Relaxed structures from a DFT study of a Si dangling bond (backed by three Si) near the interface of HfO2/SiO2 on Si(001)

They can include metastable forms and reference structures, such as a clean host or a free molecule. Learned potentials proposed many of the starting structures, and made any amorphous part.

A periodic cell (H7Hf66O260Si244, charge +1), relaxed in HSE06:
577
Lattice="10.8885 10.8885 0 -10.8885 10.8885 0 1.0762 -0.3654 37.9438" pbc="T T T"
O -2.556 8.097 0.215
O -8.037 13.613 0.156
O 2.855 13.617 0.194
O -2.559 19.002 0.223
Si -1.41 9.242 0.254
Si -6.873 14.744 0.273
Si 4.049 14.732 0.3
Si -1.414 20.159 0.258
Si 1.594 1.722 0.417
Si 2.014 7.051 0.365
Si -6.77 9.386 0.422
Si 4.105 9.4 0.419
Si 1.632 12.579 0.428
Si 2.023 17.939 0.362
Si -3.679 6.96 0.494
Si -3.735 17.925 0.48
Si -1.699 3.572 0.614
Si -3.484 12.562 0.611
Si 7.52 12.683 0.571
Si -1.839 14.364 0.935
Si 0.255 8.135 1.546
Si 0.266 19.046 1.531
Si -8.056 10.935 1.611
Si 3.03 5.46 1.715
Si -5.246 8.183 1.743
Si -2.399 10.852 1.73
Si 2.851 10.936 1.652
Si 8.499 10.909 1.712
Si -5.26 13.646 1.656
Si 5.69 13.664 1.665
Si 3.048 16.355 1.712
Si -2.571 5.378 1.801
Si 5.626 8.231 1.769
Si -2.565 16.361 1.775
Si 0.108 2.76 1.855
Si 0.152 13.65 1.873
Si -1.093 6.784 2.994
Si -9.348 9.533 2.997
Si 1.544 9.513 2.999
Si -6.632 12.247 2.991
Si 4.296 12.268 2.99
Si -1.061 17.707 3
Si 1.568 4.153 3.065
Si -6.534 6.799 3.129
Si 4.355 6.794 3.115
Si -3.853 9.541 3.063
Si 7.054 9.586 3.053
Si -3.916 14.932 3.113
Si 1.594 15.066 3.079
Si -1.093 1.292 3.193
Si -3.952 4.103 3.162
Si -1.11 12.163 3.188
Si -2.528 2.705 4.437
Si 0.224 5.483 4.438
Si -2.47 8.147 4.376
Si -7.967 8.188 4.381
Si 2.93 8.177 4.389
Si -5.253 10.905 4.384
Si 5.648 10.918 4.395
Si -7.957 13.625 4.378
Si 2.947 13.625 4.382
Si 0.226 16.376 4.442
Si -2.467 19.062 4.369
Si -5.233 5.464 4.535
Si -10.617 10.837 4.49
Si 0.283 10.826 4.488
Si -2.519 13.572 4.451
Si -5.197 16.355 4.498
Si -1.144 4.087 5.77
Si 4.289 4.073 5.772
Si -3.821 6.826 5.807
Si 1.58 6.837 5.775
Si -6.596 9.537 5.761
Si -1.142 9.495 5.786
Si 4.3 9.538 5.757
Si -3.904 12.237 5.782
Si -9.273 12.257 5.788
Si 1.62 12.258 5.782
Si 6.997 12.254 5.784
Si -1.141 14.977 5.769
Si 4.265 14.972 5.804
Si -3.804 17.719 5.791
Si 1.581 17.735 5.779
Si -1.133 20.39 5.793
Si 0.224 2.725 7.128
Si 2.941 5.469 7.112
Si -5.217 8.186 7.133
Si 5.675 8.182 7.125
Si -2.512 10.878 7.11
Si 8.377 10.885 7.11
Si -5.238 13.614 7.134
Si 0.225 13.61 7.127
Si 5.648 13.617 7.139
Si 2.92 16.359 7.132
Si -2.484 5.442 7.162
Si 0.222 8.157 7.156
Si -7.927 10.903 7.157
Si 2.964 10.901 7.154
Si -2.482 16.332 7.16
Si 0.218 19.046 7.162
Si -1.16 1.36 8.471
Si -3.878 4.08 8.495
Si 1.585 4.111 8.47
Si -6.584 6.807 8.486
Si -1.133 6.806 8.526
Si 4.31 6.805 8.48
Si -9.307 9.527 8.494
Si -3.851 9.541 8.495
Si 1.583 9.527 8.49
Si 7.042 9.54 8.49
Si -1.162 12.246 8.468
Si -6.564 12.265 8.517
Si 4.324 12.264 8.516
Si -3.877 14.967 8.49
Si 1.571 15 8.483
Si -1.132 17.692 8.53
Si 2.965 2.782 9.829
Si 2.965 8.178 9.847
Si 0.179 10.865 9.82
Si 11.067 10.866 9.822
Si -2.53 13.593 9.847
Si 8.358 13.592 9.848
Si 2.963 13.669 9.829
Si -5.231 5.444 9.855
Si 0.23 5.441 9.866
Si 5.66 5.443 9.853
Si -7.926 8.179 9.852
Si -2.511 8.173 9.87
Si 8.377 8.173 9.87
Si -5.182 10.91 9.86
Si 5.705 10.906 9.857
Si 0.221 16.326 9.878
Si 1.573 1.377 11.062
Si 1.571 12.265 11.062
Si -1.188 4.085 11.178
Si -3.891 6.815 11.21
Si 1.598 6.818 11.204
Si 6.997 6.814 11.21
Si -6.522 9.533 11.188
Si 4.367 9.531 11.186
Si -1.194 14.971 11.186
Si 1.595 17.707 11.208
Si 4.326 4.103 11.262
Si -1.173 9.535 11.254
Si 9.715 9.535 11.255
Si -3.852 12.244 11.278
Si 7.036 12.242 11.276
Si 4.324 14.991 11.262
Si 0.183 2.653 12.418
Si -7.91 10.973 12.39
Si 2.978 10.97 12.389
Si 0.182 13.539 12.42
Si -2.538 5.461 12.557
Si 2.975 5.516 12.594
Si -5.197 8.18 12.622
Si 0.23 8.17 12.564
Si 5.691 8.179 12.622
Si -5.203 13.616 12.648
Si 5.685 13.614 12.646
Si -2.542 16.35 12.562
Si 2.974 16.403 12.596
Si 0.229 19.058 12.567
Si -2.549 10.846 12.686
Si 8.339 10.846 12.686
Si 1.538 4.043 13.691
Si -9.211 9.603 13.727
Si 1.677 9.602 13.728
Si 1.537 14.93 13.691
Si -1.149 6.815 13.915
Si -6.602 12.202 13.918
Si -1.094 12.209 13.912
Si 4.286 12.201 13.916
Si 9.794 12.21 13.909
Si -1.15 17.704 13.917
Si -6.628 6.923 14.036
Si 4.26 6.923 14.037
Si -3.869 15.011 14.01
Si 7.022 15.011 14.006
Si -3.876 9.477 14.14
Si 7.012 9.477 14.139
Si 0.569 0.183 15.145
Si 2.626 2.52 15.053
Si 0.052 5.178 15.051
Si 0.569 11.07 15.145
Si 2.626 13.407 15.052
Si 0.052 16.066 15.052
Si -2.157 2.965 15.169
Si -7.602 8.778 15.206
Si 3.286 8.778 15.206
Si -5.782 10.402 15.218
Si 5.106 10.402 15.218
Si -2.158 13.854 15.17
Si -5.027 5.766 15.299
Si 5.86 5.767 15.301
Si -2.638 7.844 15.453
Si 8.248 7.843 15.454
O 1.569 1.394 15.579
O -1.042 4.081 15.643
O 1.57 12.28 15.58
O -1.042 14.969 15.644
O -3.817 6.762 15.746
O 7.07 6.763 15.749
H 0.837 5.801 16.138
H 0.838 16.688 16.137
O 3.042 3.335 16.391
O 3.043 14.221 16.391
O 0.326 10.248 16.543
O -2.715 13.086 16.496
O 8.174 13.085 16.496
O 0.325 21.137 16.542
H -5.501 10.829 16.618
H 5.387 10.83 16.617
O 5.126 5.403 16.706
O 2.503 8.661 16.672
O 5.127 16.292 16.704
O 2.503 19.55 16.671
O -1.97 8.101 16.936
O -1.971 18.99 16.937
Si 1.297 9.369 17.521
Si 1.296 20.258 17.52
Si 2.58 3.395 17.941
Si 2.581 14.283 17.94
O -4.42 14.433 17.884
O 6.47 14.434 17.881
O -0.848 5.931 17.979
Si -3.029 13.613 17.994
Si 7.86 13.613 17.994
O -0.846 16.819 17.977
O 1.064 4 18.068
Si 5.313 4.647 18.112
O 1.065 14.887 18.067
Si 5.314 15.536 18.11
Si -1.092 7.518 18.183
O 0.346 8.257 18.204
Si -1.092 18.406 18.183
O 0.345 19.146 18.203
O -1.671 3.494 18.471
O -1.671 14.383 18.471
O 3.822 4.216 18.612
Si -0.392 4.511 18.634
O -8.231 12.801 18.551
O 2.659 12.801 18.553
O 3.823 15.105 18.61
Si -0.392 15.399 18.633
O -8.918 10.274 18.677
O 1.971 10.274 18.677
O -3.423 12.399 18.955
O 7.463 12.401 18.957
O -4.947 5.567 19.285
O 5.941 5.567 19.285
Si -8.83 11.663 19.509
Si 2.06 11.662 19.509
O -1.864 7.763 19.616
O -1.863 18.649 19.616
O 0.553 1.274 19.878
O 0.555 12.162 19.878
O -4.23 10.089 19.966
O 6.657 10.091 19.968
O -0.186 4.746 20.206
Si -3.361 11.446 20.244
Si 7.525 11.448 20.246
O -0.186 15.635 20.205
O -1.769 11.155 20.443
O 9.118 11.157 20.444
Si -4.519 5.197 20.804
Si -4.52 16.086 20.804
O -7.965 11.5 20.855
O 2.925 11.499 20.856
Si -0.506 1.043 21.048
Si -0.504 11.93 21.048
O -3.079 4.546 21.09
O -3.079 15.436 21.091
Si -1.697 7.999 21.215
Si -1.695 18.887 21.214
Hf -4.901 8.811 21.289
Hf 5.987 8.812 21.291
O -5.626 15.065 21.437
O 5.262 15.064 21.437
O -4.529 6.671 21.498
O 6.359 6.672 21.498
O -0.541 8.96 21.613
O -3.825 12.112 21.63
O 7.062 12.112 21.634
O -0.54 19.849 21.609
O 3.238 5.781 21.671
O 3.238 16.669 21.67
Hf -1.186 4.478 21.82
Hf -1.185 15.366 21.819
O -0.863 2.427 21.889
O -6.744 8.249 21.884
O 4.144 8.249 21.882
O -0.862 13.315 21.889
O -3.047 8.567 22.026
O 7.843 8.566 22.026
O -1.582 6.587 22.061
O -1.579 17.476 22.063
O 1.549 18.614 22.149
O 2.835 3.172 22.172
Si 3.873 4.39 22.197
O 1.549 7.726 22.151
O 2.837 14.059 22.173
Si 3.873 15.279 22.197
O 0.151 0.296 22.329
O 0.152 11.184 22.329
Si 3.008 7.21 22.372
Si 3.007 18.098 22.372
O -5.478 10.272 22.571
O 5.411 10.273 22.575
Hf -7.767 11.948 22.768
Hf 3.123 11.947 22.77
O 0.375 4.823 23.147
Hf 0.691 9.255 23.127
O 0.376 15.71 23.146
Hf 0.69 20.144 23.125
Hf -3.324 6.648 23.318
O -8.302 9.982 23.276
O 2.588 9.982 23.279
Hf -3.323 17.537 23.316
Hf -4.321 11.755 23.517
Hf 6.568 11.755 23.522
O -6.011 12.842 23.566
O 4.877 12.84 23.572
O 1.573 1.841 23.721
O 1.574 12.729 23.722
O -4.431 5.026 23.83
O -4.431 15.916 23.83
Hf -0.463 1.564 23.943
O 3.829 4.619 23.852
O -2.047 4.883 23.942
Hf -0.462 12.453 23.943
O 3.828 15.509 23.851
O -2.046 15.771 23.941
O 3.339 7.231 24.045
O -5.019 7.623 24.045
O 5.87 7.625 24.044
O -2.493 12.891 23.999
O 8.394 12.893 24.001
O 3.337 18.119 24.044
Hf -6.454 9.211 24.119
Hf 4.435 9.213 24.123
Hf 1.83 3.851 24.176
Hf 1.832 14.738 24.176
Hf -0.477 6.052 24.725
O 0.561 7.849 24.66
O -0.257 10.634 24.731
O 10.629 10.634 24.731
Hf -0.475 16.942 24.719
O 0.561 18.738 24.656
O -2.176 7.454 24.778
O -2.177 18.344 24.778
O -4.68 10.173 24.888
O 6.206 10.174 24.894
Hf 5.03 5.938 24.991
Hf -3.4 14.514 25.013
Hf 7.488 14.515 25.017
Hf 5.03 16.825 24.993
O -7.188 11.24 25.066
O 3.699 11.239 25.072
O 0.102 3.082 25.258
O 0.104 13.97 25.259
O 1.361 5.503 25.454
O -4.328 12.585 25.52
O 6.562 12.585 25.526
O 1.36 16.392 25.452
Hf -6.366 13.098 25.698
Hf 4.524 13.095 25.705
O 2.699 3.026 25.893
O 2.7 13.915 25.894
O -5.315 14.916 25.937
O 5.571 14.914 25.938
Hf 2.144 7.334 26.007
O -7.193 8.793 26.02
O 3.698 8.792 26.024
Hf 2.143 18.224 26.006
O -4.205 6.287 26.336
O 6.682 6.293 26.336
O 3.742 6.044 26.509
O -2.287 9.782 26.515
O 8.597 9.784 26.515
O 3.739 16.933 26.51
O -1.118 6.011 26.602
O -1.113 16.903 26.599
Hf -4.068 10.658 26.745
Hf -2.599 7.594 26.777
Hf 8.286 7.601 26.775
Hf -0.368 10.444 26.782
Hf 10.517 10.446 26.784
Hf 6.817 10.665 26.752
O 1.445 0.791 26.86
O -2.918 3.77 26.916
O 1.272 9.139 26.871
Hf -7.879 10.49 26.904
Hf 3.013 10.488 26.91
O 1.449 11.68 26.867
O -2.916 14.66 26.91
O 1.27 20.027 26.869
O -0.969 12.36 27.043
O 9.917 12.361 27.048
Hf 0.923 2.729 27.157
Hf 0.925 13.615 27.158
O -6.215 11.814 27.346
O 4.68 11.808 27.351
O -4.393 8.843 27.561
O 6.497 8.848 27.571
Hf -4.391 4.934 27.902
Hf -4.393 15.826 27.897
O -0.922 7.946 28.016
O -0.923 18.839 28.009
O 1.927 6.915 28.064
O 1.918 17.798 28.062
O -0.516 3.929 28.204
O -3.647 12.043 28.174
O 7.246 12.044 28.186
O -0.52 14.818 28.215
O 2.226 3.803 28.321
O 2.226 14.685 28.323
Hf -2.033 13.397 28.372
Hf 8.858 13.402 28.381
Hf 3.367 5.486 28.492
O -5.996 14.592 28.479
O 4.894 14.59 28.481
Hf 3.364 16.37 28.49
O -2.874 6.188 28.55
O -2.867 17.07 28.55
Hf -0.942 5.875 28.741
Hf -0.935 16.77 28.722
O -5.688 6.418 28.85
O 5.203 6.423 28.85
O -8.124 9.723 28.866
O 2.768 9.726 28.874
O -0.277 10.339 28.865
O 10.612 10.34 28.868
Hf 0.824 8.525 28.97
Hf 0.823 19.415 28.969
Hf -5.315 12.777 29.193
Hf 5.579 12.782 29.206
O 0.909 1.885 29.365
Hf -5.131 8.355 29.389
Hf 5.751 8.361 29.397
O 0.903 12.776 29.37
O -3.607 14.368 29.405
O 7.284 14.367 29.417
O -5.506 10.503 29.645
O 5.382 10.509 29.66
O -7.178 12.409 29.901
O 3.712 12.416 29.907
O 0.163 6.955 30.113
O 0.154 17.842 30.108
Hf 2.344 2.99 30.201
Hf 2.339 13.878 30.211
O -1.65 12.752 30.258
O 9.253 12.768 30.271
O 2.879 5.128 30.378
O -3.522 8.247 30.379
O 7.358 8.229 30.386
O 2.865 16.012 30.375
Hf -7.303 10.379 30.52
Hf 3.582 10.387 30.531
Hf -0.013 11.388 30.574
Hf 10.881 11.387 30.578
O -1.352 4.652 30.77
O -1.356 15.496 30.847
O -6.478 8.504 30.903
O 4.408 8.514 30.92
O 0.906 9.374 30.879
O 0.911 20.259 30.877
O -5.041 13.366 31.246
O 5.854 13.375 31.257
Hf -2.982 14.143 31.38
Hf 7.922 14.137 31.401
O 1.931 0.859 31.609
O 1.93 11.751 31.608
O 1.064 3.7 31.675
O 1.073 14.577 31.707
Si -3.179 8.44 31.942
Si 7.71 8.422 31.948
Si -0.307 4.506 31.98
Si -0.295 15.374 32.045
O 3.516 3.409 32.056
O -3.819 4.93 32.099
Hf 0.268 7.878 32.131
O 3.526 14.303 32.053
O -3.841 15.813 32.088
Hf 0.27 18.76 32.128
O -1.72 7.88 32.197
O -1.717 18.752 32.196
O 2.398 7.229 32.265
O -3.425 9.985 32.327
O 7.463 9.965 32.334
O -1.004 10.999 32.282
O 9.879 10.99 32.278
O 2.404 18.118 32.259
Hf 2.516 5.204 32.456
Si -6.067 13.489 32.509
Si 4.825 13.494 32.519
Hf 2.528 16.095 32.457
O 0.351 5.828 32.616
O 0.366 16.72 32.628
O -7.687 9.852 32.705
O 3.186 9.862 32.728
O -3.041 12.639 32.659
O 7.825 12.611 32.65
O -4.375 7.61 32.763
O 6.519 7.599 32.779
Si 8.415 11.147 32.931
Si -2.469 11.164 32.928
O -6.657 12.021 32.892
O 4.224 12.029 32.902
O 4.732 5.975 32.969
Hf -6.83 7.974 32.959
Hf 4.05 7.977 32.969
Si -8.162 11.371 32.995
Si 2.715 11.387 33.003
O 4.736 16.861 32.951
O -1.101 3.601 33.101
Si -4.505 5.96 33.098
Si 6.38 5.951 33.103
O -1.034 14.502 33.223
O 0.299 8.712 33.936
O -5.463 14.19 33.853
O 5.418 14.196 33.867
O 0.296 19.597 33.932
O 1.909 0.787 34.318
O 1.879 11.736 34.308
O 2.438 5.221 34.422
O 2.443 16.096 34.424
O -3.702 5.856 34.516
O -3.675 16.71 34.506
O -2.616 10.974 34.553
O 8.275 10.961 34.556
Si -0.897 3.443 34.753
O 3.412 7.641 34.831
O 3.422 18.517 34.821
Si -0.88 14.337 34.861
O 0.625 2.889 35.111
O -1.261 4.91 35.311
O -1.628 7.462 35.262
O 8.806 13.396 35.284
O 0.621 13.791 35.312
O -1.619 18.334 35.26
O 3.485 2.521 35.352
Si 2.445 6.471 35.439
Si -0.133 8.133 35.364
O -2.07 13.385 35.362
O 3.494 13.404 35.389
Si -5.782 13.674 35.376
Si 5.117 13.67 35.391
Si 2.453 17.351 35.435
Si -0.127 19.017 35.361
Si 1.952 1.947 35.455
Si -2.408 6.062 35.483
O -4.68 12.465 35.538
O 6.212 12.456 35.53
Si 1.966 12.832 35.504
O -1.271 15.781 35.469
Si -2.417 16.951 35.508
Si -3.074 12.127 35.576
Si 7.824 12.132 35.567
O 0.94 6.989 35.747
O 0.948 17.875 35.739
O -0.085 9.214 36.612
O -5.46 14.682 36.623
O 5.442 14.667 36.644
O -0.087 20.098 36.609
O 1.867 1.245 36.916
O 2.878 5.904 36.905
O 1.914 12.064 36.935
O 2.877 16.787 36.905
O -3.033 5.999 36.982
O -3.105 16.956 36.985
O -2.756 11.622 37.076
O 8.153 11.674 37.073
H -0.139 3.638 37.233
H -5.043 9.597 37.16
H 5.829 9.606 37.154
O -6.775 7.891 37.89
O 4.105 7.896 37.905
